Relaxed structures: I-42d CuAlTe2(110) on F-43m CuI(110)

1 cell of CuAlTe2(110) on 2 of CuI(110), with [1-1-1] along [1-1-2]; the film is strained by +0.1% and −0.5% in the plane and +0.2% along its normal. The learned potential PET-MAD placed the film on the substrate, for up to three pairs of terminations. DFT then relaxed up to 6 Å on each side of the interface, with the rest of the substrate held and the rest of the film rigid, and the same atoms of each slab alone.

The interface (9 Al, 27 Cu, 18 I and 18 Te atoms), relaxed in r2SCAN+rVV10:
72
Lattice="4.2321 5.9851 0 -4.2321 5.9851 0 0 0 50.4" pbc="T T F"
I -2.132 7.417 6.894
I 2.1 7.417 6.894
Cu -0.018 0.667 8.085
Cu -0.018 6.653 8.085
Cu -2.095 8.703 9.076
Cu 2.138 8.703 9.076
I 0.013 4.346 9.208
I 0.013 10.332 9.208
Cu 0.006 5.941 11.21
Cu 0.006 11.926 11.21
I -2.112 7.434 11.332
I 2.12 7.434 11.332
Cu -2.116 2.993 13.406
Cu 2.116 2.993 13.406
I 0 4.489 13.406
I 0 10.474 13.406
Cu 0 0 15.522
Cu 0 5.985 15.522
I -2.116 7.481 15.522
I 2.116 7.481 15.522
Cu -2.116 2.993 17.638
Cu 2.116 2.993 17.638
I 0 4.489 17.638
I 0 10.474 17.638
Cu -4.227 5.985 19.741
Cu -0.002 5.993 19.731
I -2.117 7.479 19.743
I 2.116 7.483 19.763
I 0.009 4.483 21.832
Cu -2.114 3.013 21.865
Cu -2.113 8.967 21.856
I -0.006 10.48 21.864
I -2.107 7.465 23.944
Cu -0.082 5.862 24.032
I 2.109 7.431 23.97
Cu -4.158 5.9 24.066
Te 0.08 4.428 26.078
Te -0.037 10.337 26.065
Al -2.019 2.988 26.205
Cu -2.153 8.874 26.192
Cu -0.003 5.792 28.213
Te -2.065 7.317 28.201
Te 2.068 7.33 28.241
Al -0.003 11.831 28.233
Te -0.027 4.337 30.319
Cu 2.119 8.825 30.333
Al -2.113 8.819 30.35
Te 0.034 10.325 30.386
Te 2.155 7.342 32.432
Al 0.008 5.828 32.471
Te -2.148 7.327 32.51
Cu -0.002 11.817 32.48
Te 0.039 4.349 34.648
Cu -2.118 8.825 34.598
Al 2.124 8.82 34.608
Te -0.032 10.32 34.57
Cu -0.002 5.832 36.743
Te -2.077 7.342 36.695
Al 0.008 11.813 36.735
Te 2.084 7.327 36.773
Te -0.035 4.365 38.83
Al -2.147 8.814 38.857
Cu 2.139 8.802 38.906
Te 0.03 10.292 38.902
Al 0.05 5.891 40.992
Te -2.172 7.296 40.98
Te 2.274 7.262 40.962
Cu 0.152 11.48 41.205
Al -2.321 3.433 42.369
Cu 2.128 3.343 42.461
Te -0.067 4.469 43.162
Te -0.098 10.402 43.506

The strained slab of I-42d CuAlTe2(110) alone (9 Al, 9 Cu and 18 Te atoms), relaxed in r2SCAN+rVV10:
36
Lattice="4.2321 5.9851 0 -4.2321 5.9851 0 0 0 32" pbc="T T F"
Te 0.124 4.409 7.089
Te 0.072 10.447 7.448
Cu 2.123 3.315 8.113
Al -1.89 3.446 8.247
Cu -0.138 5.503 9.383
Te -2.057 7.289 9.615
Te 1.961 7.266 9.637
Al -0.05 11.868 9.616
Te -0.02 4.311 11.693
Al -2.074 8.809 11.749
Cu 2.097 8.806 11.694
Te 0.046 10.359 11.78
Te 2.155 7.342 13.827
Al 0.008 5.828 13.867
Te -2.148 7.327 13.906
Cu -0.002 11.817 13.876
Te 0.039 4.349 16.043
Cu -2.118 8.825 15.994
Al 2.124 8.82 16.003
Te -0.032 10.32 15.965
Cu -0.002 5.832 18.139
Te -2.077 7.342 18.091
Al 0.008 11.813 18.13
Te 2.084 7.327 18.169
Te -0.035 4.365 20.226
Al -2.147 8.814 20.253
Cu 2.139 8.802 20.302
Te 0.03 10.292 20.298
Al 0.05 5.891 22.388
Te -2.172 7.296 22.375
Te 2.274 7.262 22.358
Cu 0.152 11.48 22.601
Al -2.321 3.433 23.764
Cu 2.128 3.343 23.856
Te -0.067 4.469 24.557
Te -0.098 10.402 24.902
